Relaxed structures from a DFT study of gaseous Co(CO)(NO)(SMe2); name: carbonyl(dimethyl sulfide)(nitrosyl)cobalt

They can include metastable forms and fragments. An ion may have rearranged or come apart. Learned potentials proposed many of the starting structures.

The neutral form of Co(CO)(NO)(SMe2) (3 C, 1 Co, 6 H, 1 N, 2 O and 1 S atoms, singlet), relaxed in ωB97X-D3(BJ):
14
pbc="F F F"
Co -0.798 1.267 0.782
C -1.833 2.027 -0.482
O -2.576 2.472 -1.231
N -1.349 0.891 2.356
O -1.82 0.61 3.402
C 0.524 -0.379 -1.785
S 1.009 0.303 -0.197
C 1.34 -1.203 0.722
H 1.362 -0.936 -2.228
H 0.263 0.467 -2.435
H -0.352 -1.033 -1.674
H 2.177 -1.751 0.265
H 0.442 -1.834 0.762
H 1.611 -0.902 1.743

The cation of Co(CO)(NO)(SMe2) (3 C, 1 Co, 6 H, 1 N, 2 O and 1 S atoms, charge +1, doublet), relaxed in ωB97X-D3(BJ):
14
pbc="F F F"
Co -1.014 0.989 0.871
C -1.946 1.901 -0.571
O -2.486 2.43 -1.403
N -1.592 0.949 2.531
O -2.098 1.023 3.543
C 0.484 -0.424 -1.784
S 0.892 0.272 -0.177
C 1.525 -1.166 0.698
H 1.407 -0.802 -2.245
H 0.086 0.388 -2.408
H -0.254 -1.232 -1.696
H 2.442 -1.507 0.198
H 0.782 -1.974 0.724
H 1.771 -0.846 1.719

The anion of Co(CO)(NO)(SMe2) (3 C, 1 Co, 6 H, 1 N, 2 O and 1 S atoms, charge -1, doublet), relaxed in ωB97X-D3(BJ):
14
pbc="F F F"
Co -1.012 1.24 0.74
C -1.767 1.936 -0.678
O -2.24 2.353 -1.681
N -1.081 0.829 2.444
O -0.934 0.38 3.564
C 0.508 -0.283 -1.743
S 0.854 0.37 -0.105
C 1.075 -1.184 0.774
H 1.371 -0.839 -2.145
H 0.286 0.579 -2.386
H -0.385 -0.924 -1.708
H 1.951 -1.738 0.402
H 0.164 -1.794 0.688
H 1.211 -0.926 1.834

The neutral form of Co(NO)(SMe2) (2 C, 1 Co, 6 H, 1 N, 1 O and 1 S atoms, singlet), relaxed in ωB97X-D3(BJ):
12
pbc="F F F"
Co -0.686 -1.588 0.606
N -1.582 -3.024 0.923
O -2.206 -4.017 1.143
C 1.295 0.258 -1.185
S 0.716 0.146 0.52
C -0.301 1.633 0.611
H 0.458 0.293 -1.881
H 1.894 -0.63 -1.38
H 1.917 1.147 -1.296
H 0.334 2.511 0.483
H -0.753 1.653 1.602
H -1.084 1.619 -0.146

The cation of Co(NO)(SMe2) (2 C, 1 Co, 6 H, 1 N, 1 O and 1 S atoms, charge +1, doublet), relaxed in ωB97X-D3(BJ):
12
pbc="F F F"
Co -0.523 -1.68 0.757
N -1.656 -2.975 0.864
O -2.412 -3.82 0.925
C 1.186 0.251 -1.303
S 0.836 0.133 0.465
C -0.176 1.601 0.752
H 0.267 0.304 -1.882
H 1.763 -0.63 -1.583
H 1.794 1.141 -1.463
H 0.447 2.475 0.568
H -0.479 1.592 1.798
H -1.049 1.608 0.102

The anion of Co(NO)(SMe2) (2 C, 1 Co, 6 H, 1 N, 1 O and 1 S atoms, charge -1, doublet), relaxed in ωB97X-D3(BJ):
12
pbc="F F F"
Co -0.487 -1.834 0.241
N -1.152 -3.476 0.268
O -1.733 -4.539 0.157
C 1.196 0.732 -1.057
S 0.554 -0.058 0.478
C -0.439 1.428 0.925
H 0.378 0.939 -1.753
H 1.878 0.016 -1.514
H 1.729 1.66 -0.822
H 0.205 2.309 1.026
H -0.918 1.207 1.878
H -1.21 1.615 0.173

The neutral form of Co(CO)(SMe2) (3 C, 1 Co, 6 H, 1 O and 1 S atoms, doublet), relaxed in ωB97X-D3(BJ):
12
pbc="F F F"
Co 0.364 -0.518 -1.749
C -0.008 -1.003 -3.357
O -0.259 -1.322 -4.432
C -0.096 1.628 0.64
S 0.884 0.15 0.314
C 0.095 -1.002 1.455
H 0.258 2.406 -0.035
H 0.058 1.944 1.673
H -1.153 1.442 0.452
H 0.58 -1.969 1.325
H 0.243 -0.656 2.479
H -0.967 -1.099 1.235

The cation of Co(CO)(SMe2) (3 C, 1 Co, 6 H, 1 O and 1 S atoms, charge +1, triplet), relaxed in ωB97X-D3(BJ):
12
pbc="F F F"
Co 0.339 -0.512 -1.763
C -0.012 -1.053 -3.544
O -0.221 -1.37 -4.599
C -0.102 1.655 0.677
S 0.856 0.161 0.353
C 0.09 -1.013 1.489
H 0.258 2.431 0.002
H 0.087 1.963 1.705
H -1.167 1.484 0.523
H 0.578 -1.977 1.346
H 0.274 -0.669 2.506
H -0.98 -1.1 1.306
